Relaxed structures from a DFT study of Mn at the Σ13 (320)[001] symmetric tilt grain boundary in fcc Cu

They can include metastable forms and reference structures, such as a clean host or a free molecule. Learned potentials proposed many of the starting structures, and made any amorphous part.

A periodic cell (Cu149Mn, net moment 4.4 μB), relaxed in r2SCAN with the first 24 atoms held:
150
Lattice="5.3635 6.4461 0 -5.3635 6.4461 0 0 0 25.2424" pbc="T T T"
Cu -1.787 2.502 0
Cu 1.788 2.502 0
Cu -3.575 6.273 0
Cu 0 6.273 0
Cu 3.576 6.273 0
Cu 0 8.948 0
Cu -1.787 4.928 1.133
Cu 1.788 4.928 1.133
Cu 0 11.374 1.133
Cu 0 1.008 1.271
Cu -1.787 7.453 1.271
Cu 1.788 7.454 1.271
Cu 0 3.432 1.736
Cu -1.787 9.878 1.736
Cu 1.788 9.878 1.736
Cu 0 3.432 23.506
Cu -1.787 9.878 23.506
Cu 1.788 9.878 23.506
Cu 0 1.008 23.971
Cu -1.787 7.453 23.971
Cu 1.788 7.454 23.971
Cu -1.787 4.928 24.109
Cu 1.788 4.928 24.109
Cu 0 11.374 24.109
Cu -3.576 5.952 2.447
Cu 0.001 5.952 2.448
Cu 3.575 5.952 2.448
Cu -3.576 8.45 2.713
Cu 3.576 8.45 2.713
Cu 0 8.45 2.713
Cu -1.787 4.426 3.435
Cu 1.788 4.426 3.436
Cu 0 10.872 3.435
Cu 0 0.508 3.811
Cu -1.787 6.955 3.81
Cu 1.788 6.955 3.811
Cu 0.001 2.957 4.278
Cu -1.789 9.403 4.278
Cu 1.788 9.404 4.278
Cu -3.575 5.44 4.876
Cu 0.003 5.439 4.878
Cu 3.575 5.439 4.878
Cu -3.576 7.934 5.255
Cu -0.001 7.935 5.254
Cu 3.576 7.935 5.254
Cu -1.785 3.945 5.848
Cu -0.001 10.392 5.848
Cu 1.788 3.945 5.853
Cu -1.786 6.432 6.301
Cu 1.788 6.435 6.304
Cu -0.002 12.878 6.302
Cu 0.002 2.473 6.755
Cu -1.79 8.919 6.755
Cu 1.788 8.921 6.753
Cu -3.575 4.932 7.343
Cu 0.005 4.933 7.35
Cu 3.572 4.933 7.351
Cu -3.576 7.421 7.727
Cu 0 7.427 7.729
Cu 3.575 7.427 7.729
Cu -1.782 3.465 8.314
Cu 1.789 3.459 8.331
Cu -0.005 9.911 8.314
Cu -1.787 5.912 8.793
Cu 1.788 5.912 8.799
Cu 0 12.358 8.793
Cu 0.007 1.988 9.172
Cu -1.794 8.434 9.172
Cu 1.788 8.443 9.169
Cu -3.575 4.425 9.876
Cu 0.009 4.417 9.891
Cu 3.568 4.417 9.891
Cu -3.575 6.917 10.169
Cu 0.002 6.913 10.159
Cu 3.574 6.913 10.159
Cu -1.78 2.984 10.824
Cu -0.007 9.43 10.825
Cu 1.788 2.984 10.891
Cu -1.772 5.428 11.335
Cu -0.014 11.873 11.335
Cu 1.788 5.401 11.351
Cu -0.011 1.499 11.487
Cu -1.777 7.946 11.487
Cu 1.788 7.922 11.478
Cu -0.03 3.913 12.622
Cu -3.575 6.628 12.622
Cu 0.007 6.594 12.622
Cu 3.57 6.594 12.622
Cu -1.758 10.359 12.622
Mn 1.789 10.36 12.623
Cu -0.01 1.499 13.758
Cu -1.776 7.945 13.758
Cu 1.788 7.922 13.767
Cu -1.772 5.427 13.91
Cu 1.788 5.401 13.894
Cu -0.014 11.873 13.91
Cu -1.78 2.983 14.42
Cu 1.789 2.984 14.353
Cu -0.006 9.429 14.42
Cu -3.575 6.916 15.076
Cu 0.002 6.912 15.085
Cu 3.575 6.912 15.085
Cu -3.575 4.424 15.368
Cu 0.009 4.416 15.353
Cu 3.568 4.417 15.353
Cu 0.007 1.987 16.072
Cu -1.794 8.433 16.072
Cu 1.788 8.442 16.076
Cu 1.788 5.911 16.445
Cu -1.787 5.911 16.451
Cu 0 12.357 16.451
Cu -1.782 3.464 16.93
Cu 1.788 3.459 16.913
Cu -0.005 9.91 16.93
Cu -3.575 7.421 17.517
Cu 0.001 7.426 17.516
Cu 3.577 7.426 17.515
Cu -3.576 4.931 17.9
Cu 0.004 4.932 17.893
Cu 3.572 4.932 17.893
Cu 0.003 2.472 18.489
Cu -1.789 8.918 18.489
Cu 1.788 8.92 18.491
Cu -1.785 6.431 18.942
Cu 1.788 6.434 18.94
Cu -0.002 12.878 18.942
Cu -1.786 3.945 19.395
Cu 1.788 3.945 19.39
Cu -0.002 10.391 19.395
Cu -3.575 7.934 19.989
Cu 0 7.935 19.99
Cu 3.578 7.935 19.99
Cu -3.576 5.44 20.367
Cu 0.002 5.439 20.364
Cu 3.574 5.439 20.365
Cu 0.002 2.957 20.965
Cu -1.788 9.403 20.965
Cu 1.789 9.404 20.965
Cu 0 0.508 21.432
Cu -1.788 6.955 21.432
Cu 1.788 6.955 21.431
Cu -1.787 4.427 21.807
Cu 1.788 4.426 21.807
Cu -0.001 10.873 21.807
Cu -3.575 8.45 22.53
Cu 0 8.45 22.53
Cu 3.576 8.45 22.53
Cu -3.575 5.952 22.795
Cu 0 5.952 22.794
Cu 3.575 5.953 22.794

A periodic cell (Cu149Mn, net moment 4.3 μB), relaxed in r2SCAN with the first 24 atoms held:
150
Lattice="5.3635 6.4461 0 -5.3635 6.4461 0 0 0 25.2424" pbc="T T T"
Cu -1.787 2.502 0
Cu 1.788 2.502 0
Cu -3.575 6.273 0
Cu 0 6.273 0
Cu 3.576 6.273 0
Cu 0 8.948 0
Cu -1.787 4.928 1.133
Cu 1.788 4.928 1.133
Cu 0 11.374 1.133
Cu 0 1.008 1.271
Cu -1.787 7.453 1.271
Cu 1.788 7.454 1.271
Cu 0 3.432 1.736
Cu -1.787 9.878 1.736
Cu 1.788 9.878 1.736
Cu 0 3.432 23.506
Cu -1.787 9.878 23.506
Cu 1.788 9.878 23.506
Cu 0 1.008 23.971
Cu -1.787 7.453 23.971
Cu 1.788 7.454 23.971
Cu -1.787 4.928 24.109
Cu 1.788 4.928 24.109
Cu 0 11.374 24.109
Cu -3.575 5.949 2.45
Cu 0.001 5.949 2.451
Cu 3.575 5.949 2.45
Cu -3.575 8.447 2.714
Cu 0 8.447 2.716
Cu 3.575 8.447 2.714
Cu -1.787 4.421 3.437
Cu 1.788 4.421 3.437
Cu 0 10.868 3.438
Cu 0 0.504 3.812
Cu -1.787 6.949 3.814
Cu 1.787 6.949 3.814
Cu 0 2.951 4.28
Cu -1.786 9.398 4.283
Cu 1.786 9.398 4.283
Cu -3.573 5.431 4.881
Cu 0.001 5.431 4.883
Cu 3.574 5.431 4.881
Cu -3.574 7.927 5.255
Cu 0 7.926 5.26
Cu 3.574 7.927 5.256
Cu -1.786 3.936 5.855
Cu 1.787 3.936 5.855
Cu 0 10.382 5.858
Cu -1.786 6.422 6.309
Cu 1.786 6.422 6.309
Cu 0 12.867 6.297
Cu 0 2.464 6.756
Cu -1.788 8.909 6.762
Cu 1.787 8.909 6.762
Cu -3.573 4.916 7.354
Cu 0 4.921 7.361
Cu 3.573 4.916 7.354
Cu -3.581 7.413 7.724
Cu -0.001 7.416 7.737
Cu 3.58 7.413 7.724
Cu -1.789 3.451 8.332
Cu 1.79 3.451 8.332
Cu 0 9.885 8.351
Cu -1.791 5.903 8.804
Cu 1.791 5.903 8.805
Cu 0 12.328 8.778
Cu 0 1.979 9.173
Cu -1.796 8.421 9.183
Cu 1.796 8.421 9.182
Cu -3.579 4.406 9.901
Cu 0 4.395 9.896
Cu 3.579 4.407 9.901
Cu -3.614 6.888 10.151
Cu -0.001 6.888 10.167
Cu 3.615 6.888 10.151
Cu -1.795 2.981 10.873
Cu 1.795 2.982 10.873
Mn -0.001 9.381 11.093
Cu -1.78 5.387 11.355
Cu 1.78 5.388 11.355
Cu 0 11.882 11.352
Cu 0 1.515 11.496
Cu -1.871 7.849 11.473
Cu 1.869 7.848 11.472
Cu 0 3.931 12.629
Cu -3.592 6.571 12.637
Cu 0 6.649 12.611
Cu 3.593 6.572 12.637
Cu -1.868 10.4 12.669
Cu 1.866 10.4 12.669
Cu -1.802 7.993 13.736
Cu 1.803 7.993 13.736
Cu 0.001 1.495 13.762
Cu -1.759 5.458 13.907
Cu 1.76 5.459 13.907
Cu 0 11.864 13.907
Cu 0.001 9.465 14.338
Cu -1.761 3.02 14.381
Cu 1.763 3.02 14.381
Cu -3.567 6.939 15.077
Cu 3.568 6.939 15.076
Cu 0.001 6.962 15.068
Cu -3.563 4.441 15.342
Cu 3.563 4.442 15.343
Cu 0 4.455 15.364
Cu 0.001 2.015 16.067
Cu -1.79 8.466 16.056
Cu 1.791 8.466 16.056
Cu -1.781 5.94 16.445
Cu 1.783 5.94 16.445
Cu 0.001 12.381 16.435
Cu -1.786 3.484 16.916
Cu 1.786 3.484 16.916
Cu 0 9.931 16.897
Cu -3.573 7.447 17.509
Cu 3.575 7.447 17.508
Cu 0.001 7.451 17.507
Cu -3.576 4.951 17.881
Cu 0 4.953 17.894
Cu 3.576 4.951 17.882
Cu 0.001 2.491 18.486
Cu -1.786 8.938 18.48
Cu 1.787 8.938 18.48
Cu 0 0.003 18.931
Cu -1.787 6.45 18.937
Cu 1.788 6.45 18.937
Cu -1.789 3.96 19.388
Cu 1.79 3.96 19.388
Cu 0 10.407 19.381
Cu -3.574 7.948 19.985
Cu 0.001 7.948 19.984
Cu 3.576 7.948 19.984
Cu -3.577 5.451 20.358
Cu 0 5.451 20.363
Cu 3.577 5.451 20.358
Cu 0 2.968 20.962
Cu -1.786 9.413 20.959
Cu 1.787 9.413 20.959
Cu 0 0.517 21.427
Cu -1.788 6.963 21.429
Cu 1.788 6.963 21.429
Cu -1.79 4.434 21.804
Cu 1.79 4.434 21.804
Cu 0 10.88 21.802
Cu -3.575 8.454 22.527
Cu 0 8.454 22.527
Cu 3.576 8.454 22.527
Cu -3.577 5.955 22.792
Cu 0 5.955 22.793
Cu 3.576 5.955 22.792

A periodic cell (Cu149Mn, net moment 4.3 μB), relaxed in r2SCAN with the first 24 atoms held:
150
Lattice="5.3635 6.4461 0 -5.3635 6.4461 0 0 0 25.2424" pbc="T T T"
Cu -1.787 2.502 0
Cu 1.788 2.502 0
Cu -3.575 6.273 0
Cu 0 6.273 0
Cu 3.576 6.273 0
Cu 0 8.948 0
Cu -1.787 4.928 1.133
Cu 1.788 4.928 1.133
Cu 0 11.374 1.133
Cu 0 1.008 1.271
Cu -1.787 7.453 1.271
Cu 1.788 7.454 1.271
Cu 0 3.432 1.736
Cu -1.787 9.878 1.736
Cu 1.788 9.878 1.736
Cu 0 3.432 23.506
Cu -1.787 9.878 23.506
Cu 1.788 9.878 23.506
Cu 0 1.008 23.971
Cu -1.787 7.453 23.971
Cu 1.788 7.454 23.971
Cu -1.787 4.928 24.109
Cu 1.788 4.928 24.109
Cu 0 11.374 24.109
Cu 0 5.95 2.448
Cu -3.575 5.95 2.448
Cu 3.575 5.95 2.448
Cu -3.575 8.448 2.712
Cu 0 8.449 2.713
Cu 3.575 8.448 2.713
Cu -1.786 4.423 3.436
Cu 1.787 4.423 3.436
Cu 0 10.87 3.436
Cu 0 0.506 3.807
Cu -1.786 6.951 3.811
Cu 1.786 6.951 3.811
Cu 0 2.953 4.279
Cu -1.789 9.4 4.279
Cu 1.788 9.4 4.279
Cu -3.573 5.434 4.877
Cu 0.001 5.434 4.88
Cu 3.575 5.434 4.877
Cu -3.574 7.928 5.252
Cu 0 7.931 5.255
Cu 3.573 7.928 5.253
Cu -1.785 3.938 5.852
Cu 1.786 3.938 5.852
Cu 0 10.386 5.852
Cu -1.785 6.428 6.303
Cu 1.785 6.428 6.303
Cu 0 12.874 6.292
Cu 0 2.461 6.752
Cu -1.788 8.913 6.756
Cu 1.787 8.913 6.756
Cu -3.569 4.925 7.344
Cu 3.569 4.925 7.343
Cu 0.001 4.922 7.356
Cu -3.575 7.418 7.727
Cu -0.001 7.417 7.732
Cu 3.573 7.418 7.727
Cu -1.778 3.447 8.324
Cu 1.778 3.447 8.324
Cu 0 9.906 8.322
Cu -1.786 5.902 8.798
Cu 1.786 5.902 8.798
Cu 0 12.355 8.776
Cu 0 1.981 9.177
Cu -1.784 8.429 9.172
Cu 1.783 8.429 9.172
Cu -3.559 4.404 9.865
Cu 0 4.403 9.912
Cu 3.559 4.403 9.865
Cu -3.569 6.925 10.166
Cu 0 6.892 10.167
Cu 3.569 6.925 10.166
Cu -0.001 9.404 10.848
Cu -1.802 2.994 10.883
Cu 1.802 2.994 10.883
Cu -1.805 5.415 11.354
Cu 1.805 5.415 11.354
Mn 0 11.857 11.368
Cu 0 1.542 11.496
Cu -1.78 7.939 11.49
Cu 1.778 7.94 11.49
Cu 0 3.935 12.629
Cu -3.554 6.643 12.648
Cu 0 6.592 12.623
Cu 3.554 6.643 12.648
Cu -1.808 10.356 12.645
Cu 1.808 10.355 12.645
Cu 0.001 1.504 13.765
Cu -1.768 7.963 13.765
Cu 1.769 7.963 13.765
Cu -1.786 5.427 13.904
Cu 1.786 5.427 13.904
Cu 0 11.891 13.939
Cu -1.785 2.997 14.374
Cu 1.787 2.997 14.373
Cu 0.001 9.47 14.373
Cu -3.566 6.935 15.092
Cu 0.001 6.924 15.081
Cu 3.567 6.935 15.092
Cu 0 4.427 15.347
Cu -3.568 4.435 15.354
Cu 3.569 4.435 15.354
Cu 0 2.003 16.073
Cu -1.782 8.454 16.071
Cu 1.783 8.454 16.071
Cu -1.783 5.924 16.45
Cu 1.784 5.924 16.45
Cu 0.001 12.377 16.46
Cu -1.787 3.472 16.914
Cu 1.788 3.472 16.913
Cu 0 9.925 16.914
Cu -3.572 7.438 17.52
Cu 0.001 7.439 17.516
Cu 3.573 7.439 17.52
Cu -3.574 4.942 17.891
Cu 0 4.94 17.89
Cu 3.573 4.942 17.891
Cu 0.001 2.483 18.489
Cu -1.787 8.931 18.489
Cu 1.788 8.931 18.489
Cu -1.785 6.442 18.941
Cu 1.786 6.441 18.941
Cu 0 12.89 18.944
Cu -1.787 3.953 19.39
Cu 1.788 3.953 19.39
Cu 0 10.4 19.39
Cu -3.574 7.942 19.991
Cu 0.001 7.942 19.99
Cu 3.576 7.942 19.991
Cu -3.575 5.446 20.363
Cu 0 5.445 20.364
Cu 3.575 5.446 20.363
Cu 0 2.962 20.964
Cu -1.787 9.409 20.965
Cu 1.788 9.409 20.965
Cu 0 0.513 21.434
Cu -1.787 6.959 21.432
Cu 1.788 6.959 21.432
Cu -1.788 4.43 21.805
Cu 1.788 4.43 21.805
Cu 0 10.877 21.805
Cu -3.575 8.452 22.531
Cu 0 8.453 22.53
Cu 3.576 8.452 22.53
Cu -3.575 5.954 22.794
Cu 0 5.954 22.794
Cu 3.575 5.954 22.794

A periodic cell (Cu149Mn, net moment 4.2 μB), relaxed in r2SCAN with the first 24 atoms held:
150
Lattice="5.3635 6.4461 0 -5.3635 6.4461 0 0 0 25.2424" pbc="T T T"
Cu -1.787 2.502 0
Cu 1.788 2.502 0
Cu -3.575 6.273 0
Cu 0 6.273 0
Cu 3.576 6.273 0
Cu 0 8.948 0
Cu -1.787 4.928 1.133
Cu 1.788 4.928 1.133
Cu 0 11.374 1.133
Cu 0 1.008 1.271
Cu -1.787 7.453 1.271
Cu 1.788 7.454 1.271
Cu 0 3.432 1.736
Cu -1.787 9.878 1.736
Cu 1.788 9.878 1.736
Cu 0 3.432 23.506
Cu -1.787 9.878 23.506
Cu 1.788 9.878 23.506
Cu 0 1.008 23.971
Cu -1.787 7.453 23.971
Cu 1.788 7.454 23.971
Cu -1.787 4.928 24.109
Cu 1.788 4.928 24.109
Cu 0 11.374 24.109
Cu 0.001 5.95 2.449
Cu 3.575 5.95 2.449
Cu -3.576 5.951 2.448
Cu -3.576 8.448 2.714
Cu 0 8.448 2.714
Cu 3.576 8.448 2.714
Cu -1.788 4.423 3.437
Cu 1.788 4.423 3.437
Cu 0 10.869 3.437
Cu -0.002 0.504 3.811
Cu -1.787 6.95 3.81
Cu 1.788 6.952 3.813
Cu 0 2.953 4.281
Cu -1.788 9.399 4.28
Cu 1.787 9.399 4.282
Cu -3.575 5.433 4.877
Cu 0.003 5.436 4.879
Cu 3.575 5.436 4.879
Cu -3.576 7.925 5.251
Cu -0.001 7.93 5.256
Cu 3.576 7.93 5.257
Cu -1.784 3.94 5.855
Cu 1.788 3.939 5.852
Cu -0.004 10.386 5.854
Cu -1.789 6.425 6.302
Cu 1.788 6.429 6.307
Cu 0.001 12.871 6.303
Cu 0.007 2.463 6.756
Cu -1.796 8.909 6.756
Cu 1.787 8.918 6.756
Cu -3.576 4.922 7.354
Cu 0.003 4.924 7.35
Cu 3.573 4.925 7.351
Cu -3.576 7.415 7.731
Cu -0.005 7.421 7.728
Cu 3.578 7.421 7.728
Cu -1.772 3.446 8.331
Cu 1.788 3.454 8.33
Cu -0.016 9.892 8.331
Cu -1.773 5.916 8.797
Cu 1.787 5.902 8.8
Cu -0.016 12.363 8.798
Cu 0.005 1.994 9.187
Cu -1.793 8.44 9.188
Cu 1.787 8.406 9.157
Cu 0.007 4.429 9.894
Cu 3.568 4.43 9.893
Mn -3.577 4.387 9.964
Cu -3.576 6.925 10.157
Cu 0.001 6.933 10.177
Cu 3.573 6.934 10.176
Cu 1.788 3.02 10.883
Cu -1.713 2.981 10.95
Cu -0.077 9.428 10.95
Cu -1.728 5.42 11.383
Cu 1.787 5.455 11.353
Cu -0.062 11.866 11.384
Cu 0.046 1.468 11.497
Cu -1.835 7.915 11.498
Cu 1.786 8.009 11.481
Cu 0.043 3.936 12.644
Cu -3.576 6.539 12.627
Cu 0.018 6.655 12.633
Cu 3.558 6.656 12.633
Cu -1.832 10.382 12.644
Cu 1.787 10.377 12.663
Cu 0.017 1.504 13.76
Cu -1.804 7.95 13.761
Cu 1.788 7.983 13.761
Cu -1.761 5.43 13.91
Cu 1.788 5.447 13.904
Cu -0.028 11.876 13.91
Cu -1.766 3.008 14.365
Cu 1.788 3.012 14.38
Cu -0.02 9.454 14.365
Cu -3.575 6.919 15.078
Cu 0.003 6.94 15.081
Cu 3.574 6.94 15.081
Cu -3.576 4.428 15.338
Cu 0.01 4.438 15.358
Cu 3.565 4.438 15.359
Cu 0.004 2.008 16.067
Cu -1.792 8.454 16.067
Cu 1.788 8.458 16.068
Cu -1.785 5.926 16.445
Cu -0.002 12.372 16.445
Cu 1.788 5.933 16.451
Cu -1.785 3.476 16.909
Cu 1.788 3.476 16.921
Cu -0.002 9.922 16.909
Cu -3.575 7.438 17.511
Cu -0.001 7.442 17.514
Cu 3.578 7.442 17.514
Cu -3.576 4.942 17.883
Cu 0 4.945 17.891
Cu 3.575 4.945 17.892
Cu 0.001 2.485 18.487
Cu -1.788 8.931 18.487
Cu 1.788 8.932 18.485
Cu -1.789 6.444 18.937
Cu 1.788 6.445 18.94
Cu 0.001 12.889 18.937
Cu -1.789 3.955 19.386
Cu 1.788 3.956 19.391
Cu 0.001 10.401 19.386
Cu -3.575 7.943 19.987
Cu 0 7.943 19.988
Cu 3.577 7.943 19.988
Cu -3.576 5.446 20.36
Cu -0.001 5.447 20.362
Cu 3.577 5.448 20.362
Cu 0 2.964 20.963
Cu -1.787 9.41 20.963
Cu 1.788 9.41 20.962
Cu 0.001 0.514 21.43
Cu -1.789 6.96 21.43
Cu 1.788 6.96 21.431
Cu -1.788 4.431 21.804
Cu 1.788 4.431 21.805
Cu 0.001 10.877 21.804
Cu -3.575 8.453 22.529
Cu 0 8.453 22.529
Cu 3.576 8.453 22.528
Cu -3.576 5.954 22.793
Cu -0.001 5.954 22.793
Cu 3.576 5.954 22.793

A periodic cell (Cu149Mn, net moment 4.1 μB), relaxed in r2SCAN with the first 24 atoms held:
150
Lattice="5.3635 6.4461 0 -5.3635 6.4461 0 0 0 25.2424" pbc="T T T"
Cu -1.787 2.502 0
Cu 1.788 2.502 0
Cu -3.575 6.273 0
Cu 0 6.273 0
Cu 3.576 6.273 0
Cu 0 8.948 0
Cu -1.787 4.928 1.133
Cu 1.788 4.928 1.133
Cu 0 11.374 1.133
Cu 0 1.008 1.271
Cu -1.787 7.453 1.271
Cu 1.788 7.454 1.271
Cu 0 3.432 1.736
Cu -1.787 9.878 1.736
Cu 1.788 9.878 1.736
Cu 0 3.432 23.506
Cu -1.787 9.878 23.506
Cu 1.788 9.878 23.506
Cu 0 1.008 23.971
Cu -1.787 7.453 23.971
Cu 1.788 7.454 23.971
Cu -1.787 4.928 24.109
Cu 1.788 4.928 24.109
Cu 0 11.374 24.109
Cu -3.576 5.95 2.45
Cu 0 5.953 2.45
Cu 3.575 5.952 2.45
Cu -3.576 8.45 2.713
Cu -0.001 8.449 2.713
Cu 3.577 8.449 2.713
Cu -1.782 4.425 3.435
Cu 1.788 4.429 3.438
Cu -0.006 10.871 3.436
Cu 0.002 0.506 3.812
Cu -1.79 6.953 3.812
Cu 1.788 6.955 3.815
Cu 0.005 2.957 4.28
Cu -1.794 9.404 4.28
Cu 1.787 9.405 4.266
Cu -3.575 5.429 4.876
Cu 0.004 5.442 4.883
Cu 3.573 5.442 4.883
Cu -3.576 7.931 5.258
Cu -0.008 7.936 5.251
Cu 3.583 7.937 5.251
Cu -1.78 3.946 5.85
Cu 1.788 3.947 5.858
Cu -0.007 10.393 5.85
Cu -1.799 6.425 6.302
Cu 1.788 6.445 6.311
Cu 0.011 12.872 6.302
Cu 1.787 8.926 6.728
Cu 0.007 2.473 6.759
Cu -1.796 8.92 6.759
Cu -3.575 4.922 7.362
Cu 0.013 4.94 7.354
Cu 3.562 4.94 7.354
Cu -3.577 7.422 7.739
Cu -0.02 7.421 7.723
Cu 3.594 7.421 7.723
Cu 1.788 3.448 8.343
Cu -1.759 3.489 8.321
Cu -0.029 9.935 8.321
Cu -1.788 5.921 8.807
Cu 1.787 5.89 8.813
Cu 0 12.367 8.808
Cu -0.012 1.997 9.188
Cu -1.776 8.443 9.188
Mn 1.787 8.456 9.192
Cu -0.003 4.413 9.916
Cu 3.578 4.414 9.916
Cu -3.576 4.462 9.914
Cu -3.576 6.947 10.178
Cu -0.009 6.9 10.191
Cu 3.584 6.9 10.19
Cu -1.797 3.005 10.911
Cu 1.788 2.998 10.9
Cu 0.008 9.451 10.91
Cu -1.792 5.423 11.366
Cu 1.787 5.415 11.365
Cu 0.004 11.87 11.366
Cu -0.008 1.507 11.499
Cu 1.786 7.925 11.54
Cu -1.781 7.953 11.499
Cu 0.003 3.926 12.638
Cu -3.575 6.61 12.627
Cu -0.004 6.594 12.643
Cu 3.58 6.595 12.643
Cu -1.791 10.373 12.638
Cu 1.787 10.367 12.642
Cu 0.002 1.5 13.766
Cu -1.789 7.946 13.766
Cu 1.788 7.936 13.799
Cu -1.795 5.419 13.905
Cu 1.788 5.42 13.91
Cu 0.007 11.865 13.905
Cu -1.785 2.994 14.369
Cu 1.789 2.996 14.369
Cu -0.001 9.441 14.369
Cu -3.575 6.919 15.082
Cu -0.007 6.92 15.091
Cu 3.584 6.919 15.091
Cu -3.576 4.417 15.349
Cu -0.002 4.422 15.348
Cu 3.577 4.422 15.348
Cu 0.003 1.998 16.072
Cu -1.79 8.444 16.072
Cu 1.789 8.446 16.088
Cu -1.791 5.915 16.449
Cu 1.789 5.918 16.449
Cu 0.004 12.361 16.449
Cu -1.785 3.466 16.915
Cu 1.788 3.469 16.912
Cu -0.002 9.912 16.915
Cu -3.575 7.43 17.516
Cu -0.002 7.431 17.519
Cu 3.579 7.431 17.519
Cu -3.576 4.932 17.89
Cu -0.001 4.936 17.889
Cu 3.576 4.936 17.889
Cu 0.003 2.478 18.489
Cu -1.789 8.925 18.489
Cu 1.788 8.924 18.496
Cu -1.789 6.436 18.94
Cu 1.788 6.437 18.94
Cu 0.001 12.882 18.941
Cu -1.786 3.948 19.39
Cu 1.788 3.95 19.389
Cu -0.001 10.394 19.39
Cu -3.575 7.938 19.99
Cu -0.001 7.938 19.991
Cu 3.578 7.938 19.991
Cu -3.576 5.441 20.363
Cu 0 5.442 20.362
Cu 3.575 5.442 20.363
Cu 0.001 2.96 20.964
Cu -1.788 9.406 20.965
Cu 1.788 9.406 20.966
Cu 0.001 0.51 21.432
Cu -1.788 6.956 21.432
Cu 1.788 6.957 21.431
Cu -1.787 4.428 21.805
Cu 1.788 4.429 21.805
Cu 0 10.874 21.805
Cu -3.575 8.451 22.53
Cu 0 8.451 22.53
Cu 3.576 8.451 22.53
Cu -3.576 5.952 22.794
Cu 0 5.953 22.793
Cu 3.575 5.953 22.793

A periodic cell (Cu149Mn, net moment 4.2 μB), relaxed in r2SCAN with the first 24 atoms held:
150
Lattice="5.3635 6.4461 0 -5.3635 6.4461 0 0 0 25.2424" pbc="T T T"
Cu -1.787 2.502 0
Cu 1.788 2.502 0
Cu -3.575 6.273 0
Cu 0 6.273 0
Cu 3.576 6.273 0
Cu 0 8.948 0
Cu -1.787 4.928 1.133
Cu 1.788 4.928 1.133
Cu 0 11.374 1.133
Cu 0 1.008 1.271
Cu -1.787 7.453 1.271
Cu 1.788 7.454 1.271
Cu 0 3.432 1.736
Cu -1.787 9.878 1.736
Cu 1.788 9.878 1.736
Cu 0 3.432 23.506
Cu -1.787 9.878 23.506
Cu 1.788 9.878 23.506
Cu 0 1.008 23.971
Cu -1.787 7.453 23.971
Cu 1.788 7.454 23.971
Cu -1.787 4.928 24.109
Cu 1.788 4.928 24.109
Cu 0 11.374 24.109
Cu -3.576 5.951 2.449
Cu 0 5.952 2.449
Cu 3.575 5.951 2.449
Cu -3.576 8.45 2.712
Cu 0 8.45 2.711
Cu 3.575 8.451 2.713
Cu -1.788 4.427 3.437
Cu 1.788 4.427 3.437
Cu 0 10.872 3.437
Cu 0 0.509 3.809
Cu -1.789 6.955 3.811
Cu 1.789 6.955 3.811
Cu 0 2.959 4.278
Cu -1.789 9.404 4.279
Cu 1.788 9.404 4.279
Cu -3.576 5.439 4.88
Cu 0.001 5.441 4.88
Cu 3.577 5.439 4.88
Cu -0.001 7.936 5.248
Cu -3.578 7.935 5.253
Cu 3.577 7.935 5.253
Cu -1.787 3.948 5.853
Cu 1.788 3.947 5.853
Cu 0 10.39 5.855
Cu -1.791 6.434 6.304
Cu 1.791 6.434 6.303
Cu 0 12.88 6.301
Cu 0 2.478 6.755
Cu -1.792 8.92 6.753
Cu 1.791 8.92 6.752
Cu -3.577 4.929 7.353
Cu 0 4.937 7.354
Cu 3.577 4.929 7.353
Cu -3.584 7.429 7.727
Cu -0.001 7.431 7.714
Cu 3.582 7.429 7.726
Cu -1.783 3.468 8.328
Cu 1.784 3.469 8.328
Cu 0 9.896 8.332
Cu -1.797 5.918 8.795
Cu 1.796 5.918 8.795
Cu 0 12.35 8.79
Cu 0 2.002 9.178
Cu -1.8 8.439 9.168
Cu 1.799 8.439 9.168
Cu -3.59 4.402 9.892
Cu 3.59 4.403 9.892
Cu 0 4.456 9.897
Cu 0 6.946 10.137
Cu -3.593 6.907 10.157
Cu 3.593 6.907 10.157
Cu -1.757 3.007 10.857
Cu 1.757 3.008 10.857
Cu -0.001 9.413 10.913
Cu -1.822 5.414 11.334
Cu 1.821 5.415 11.334
Cu 0 11.844 11.347
Cu 0 1.486 11.488
Cu -1.843 7.96 11.476
Cu 1.841 7.96 11.476
Cu -0.001 3.918 12.622
Cu -3.589 6.585 12.622
Mn -0.001 6.637 12.623
Cu 3.589 6.585 12.622
Cu -1.802 10.353 12.622
Cu 1.801 10.354 12.622
Cu 0.001 1.485 13.757
Cu -1.842 7.961 13.769
Cu 1.842 7.96 13.769
Cu -1.822 5.414 13.91
Cu 1.822 5.414 13.91
Cu 0 11.844 13.897
Cu 0.001 9.412 14.331
Cu -1.756 3.007 14.387
Cu 1.757 3.007 14.387
Cu -3.593 6.907 15.087
Cu 0 6.946 15.107
Cu 3.594 6.907 15.087
Cu 0 4.456 15.347
Cu -3.59 4.401 15.352
Cu 3.59 4.402 15.352
Cu 0 2.001 16.066
Cu -1.799 8.438 16.076
Cu 1.8 8.438 16.076
Cu -1.796 5.917 16.449
Cu 1.797 5.918 16.449
Cu 0 12.349 16.454
Cu -1.783 3.468 16.915
Cu 1.784 3.468 16.916
Cu 0 9.896 16.912
Cu -3.582 7.428 17.517
Cu 0.001 7.431 17.531
Cu 3.583 7.428 17.517
Cu -3.577 4.928 17.89
Cu 0 4.937 17.889
Cu 3.577 4.928 17.89
Cu 0.001 2.478 18.489
Cu -1.791 8.92 18.491
Cu 1.792 8.919 18.491
Cu -1.791 6.434 18.94
Cu 1.791 6.434 18.94
Cu 0 12.879 18.942
Cu -1.787 3.947 19.39
Cu 1.787 3.947 19.39
Cu 0 10.39 19.388
Cu -3.577 7.935 19.991
Cu 0.001 7.936 19.996
Cu 3.579 7.936 19.991
Cu -3.577 5.439 20.363
Cu 0 5.441 20.362
Cu 3.577 5.439 20.363
Cu 0.001 2.959 20.964
Cu -1.788 9.404 20.964
Cu 1.789 9.404 20.964
Cu 0 0.509 21.433
Cu -1.789 6.955 21.432
Cu 1.789 6.955 21.431
Cu -1.788 4.427 21.805
Cu 1.788 4.428 21.805
Cu 0 10.873 21.805
Cu -3.575 8.451 22.531
Cu 0 8.451 22.532
Cu 3.576 8.45 22.53
Cu -3.576 5.951 22.794
Cu 0 5.952 22.793
Cu 3.576 5.952 22.794
